Relaxed structures from a DFT study of the reaction BH3(g) → BH2* + H* (dissociative adsorption) at two neighbouring atoms of a step's edge (bare C and bare C) on otherwise H-covered 4H-SiC(0001) with bilayer steps

They can include metastable forms and reference structures, such as a clean host or a free molecule. Learned potentials proposed many of the starting structures, and made any amorphous part.

A slab (BC80H65Si80), relaxed in r2SCAN+rVV10 with the first 96 atoms held:
226
Lattice="12.2996 0 0 0 21.3035 0 0 0 22.5" pbc="T T F"
H 0 1.775 6
H 3.075 1.775 6
H 6.15 1.775 6
H 9.225 1.775 6
H 1.537 4.438 6
H 4.612 4.438 6
H 7.687 4.438 6
H 10.762 4.438 6
H 0 7.101 6
H 3.075 7.101 6
H 6.15 7.101 6
H 9.225 7.101 6
H 1.537 9.764 6
H 4.612 9.764 6
H 7.687 9.764 6
H 10.762 9.764 6
H 0 12.427 6
H 3.075 12.427 6
H 6.15 12.427 6
H 9.225 12.427 6
H 1.537 15.09 6
H 4.612 15.09 6
H 7.687 15.09 6
H 10.762 15.09 6
H 0 17.753 6
H 3.075 17.753 6
H 6.15 17.753 6
H 9.225 17.753 6
H 1.537 20.416 6
H 4.612 20.416 6
H 7.687 20.416 6
H 10.762 20.416 6
C 0 1.775 7.08
C 3.075 1.775 7.08
C 6.15 1.775 7.08
C 9.225 1.775 7.08
C 1.537 4.438 7.08
C 4.612 4.438 7.08
C 7.687 4.438 7.08
C 10.762 4.438 7.08
C 0 7.101 7.08
C 3.075 7.101 7.08
C 6.15 7.101 7.08
C 9.225 7.101 7.08
C 1.537 9.764 7.08
C 4.612 9.764 7.08
C 7.687 9.764 7.08
C 10.762 9.764 7.08
C 0 12.427 7.08
C 3.075 12.427 7.08
C 6.15 12.427 7.08
C 9.225 12.427 7.08
C 1.537 15.09 7.08
C 4.612 15.09 7.08
C 7.687 15.09 7.08
C 10.762 15.09 7.08
C 0 17.753 7.08
C 3.075 17.753 7.08
C 6.15 17.753 7.08
C 9.225 17.753 7.08
C 1.537 20.416 7.08
C 4.612 20.416 7.08
C 7.687 20.416 7.08
C 10.762 20.416 7.08
Si 0 0 7.707
Si 3.075 0 7.707
Si 6.15 0 7.707
Si 9.225 0 7.707
Si 1.537 2.663 7.707
Si 4.612 2.663 7.707
Si 7.687 2.663 7.707
Si 10.762 2.663 7.707
Si 0 5.326 7.707
Si 3.075 5.326 7.707
Si 6.15 5.326 7.707
Si 9.225 5.326 7.707
Si 1.537 7.989 7.707
Si 4.612 7.989 7.707
Si 7.687 7.989 7.707
Si 10.762 7.989 7.707
Si 0 10.652 7.707
Si 3.075 10.652 7.707
Si 6.15 10.652 7.707
Si 9.225 10.652 7.707
Si 1.537 13.315 7.707
Si 4.612 13.315 7.707
Si 7.687 13.315 7.707
Si 10.762 13.315 7.707
Si 0 15.978 7.707
Si 3.075 15.978 7.707
Si 6.15 15.978 7.707
Si 9.225 15.978 7.707
Si 1.537 18.641 7.707
Si 4.612 18.641 7.707
Si 7.687 18.641 7.707
Si 10.762 18.641 7.707
C -0.001 0.005 9.546
C 3.075 0.005 9.546
C 6.15 0.006 9.546
C 9.224 0.007 9.546
C 1.537 2.647 9.578
C 4.612 2.648 9.578
C 10.762 2.649 9.578
C 7.687 2.65 9.579
C -0.001 5.296 9.601
C 3.074 5.293 9.597
C 6.148 5.297 9.601
C 9.225 5.297 9.602
C 1.537 7.969 9.602
C 4.611 7.97 9.607
C 7.687 7.963 9.597
C 10.762 7.969 9.604
C 0.002 10.644 9.609
C 3.08 10.645 9.628
C 6.149 10.649 9.62
C 9.228 10.646 9.606
C 1.531 13.325 9.586
C 4.612 13.322 9.596
C 7.694 13.325 9.584
C 10.762 13.32 9.596
C -0.001 15.996 9.6
C 3.075 15.995 9.6
C 6.15 15.995 9.6
C 9.226 15.996 9.599
C 1.537 18.676 9.649
C 4.612 18.676 9.649
C 7.687 18.677 9.649
C 10.762 18.677 9.649
Si -0.001 1.754 10.172
Si 3.074 1.755 10.172
Si 6.149 1.756 10.172
Si 9.224 1.756 10.172
Si 1.536 4.397 10.228
Si 4.611 4.399 10.229
Si 7.686 4.402 10.23
Si 10.762 4.399 10.23
Si -0.001 7.065 10.234
Si 3.072 7.061 10.229
Si 6.148 7.067 10.234
Si 9.225 7.066 10.237
Si 10.763 9.745 10.244
Si 7.691 9.754 10.232
Si -0.001 12.43 10.206
Si 3.067 12.441 10.197
Si 6.16 12.442 10.21
Si 9.222 12.43 10.209
Si 1.536 15.102 10.212
Si 4.612 15.102 10.216
Si 7.689 15.1 10.212
Si 10.762 15.101 10.214
Si -0.001 17.772 10.245
Si 3.075 17.772 10.245
Si 6.15 17.771 10.245
Si 9.225 17.772 10.245
Si 1.538 9.743 10.251
Si 4.623 9.74 10.27
Si 1.537 20.495 10.256
Si 4.612 20.496 10.257
Si 7.687 20.496 10.257
Si 10.761 20.496 10.257
H 0.007 12.465 11.697
H 3.021 12.515 11.688
H 6.205 12.518 11.688
H 9.212 12.452 11.701
H 1.536 15.087 11.702
H 4.611 15.093 11.706
H 7.69 15.088 11.702
H 10.762 15.094 11.705
H 0 17.736 11.736
H 3.074 17.736 11.736
H 6.15 17.736 11.736
H 9.225 17.736 11.736
C 3.074 1.584 12.047
C 6.149 1.587 12.048
C 9.223 1.587 12.048
C 12.298 1.582 12.047
C 1.533 4.285 12.115
C 4.609 4.288 12.116
C 7.684 4.296 12.118
C 10.762 4.288 12.117
C 3.064 6.97 12.106
C 6.138 6.984 12.118
C 9.231 6.985 12.127
C 12.297 6.989 12.122
C 7.699 9.493 12.058
C 1.534 9.631 12.126
C 10.769 9.641 12.119
C 4.59 9.602 12.164
Si 1.536 0.515 12.346
Si 4.612 0.517 12.347
Si 7.686 0.518 12.347
Si 10.76 0.517 12.347
H 10.773 10.654 12.544
H 4.351 11.607 12.482
H 1.551 10.64 12.56
Si 3.072 3.358 12.719
Si 6.147 3.362 12.72
Si 9.223 3.362 12.72
Si 12.298 3.355 12.719
Si 1.53 6.074 12.731
Si 4.601 6.079 12.733
Si 7.688 6.088 12.74
Si 10.767 6.077 12.739
Si 3.045 8.736 12.766
Si 6.175 8.781 12.791
Si 9.245 8.775 12.761
Si 12.298 8.766 12.755
B 4.857 10.804 13.307
H 6.012 11.107 13.494
H 1.537 21.198 13.698
H 4.612 21.2 13.698
H 7.686 21.201 13.698
H 10.759 21.2 13.698
H -0.001 3.346 14.209
H 3.071 3.348 14.209
H 6.147 3.351 14.21
H 9.223 3.352 14.21
H 1.538 6.086 14.222
H 4.596 6.096 14.224
H 7.681 6.098 14.23
H 10.77 6.084 14.23
H 3.026 8.661 14.247
H 9.228 8.784 14.25
H 12.292 8.765 14.244
H 6.187 8.685 14.27
H 4.179 10.757 14.297
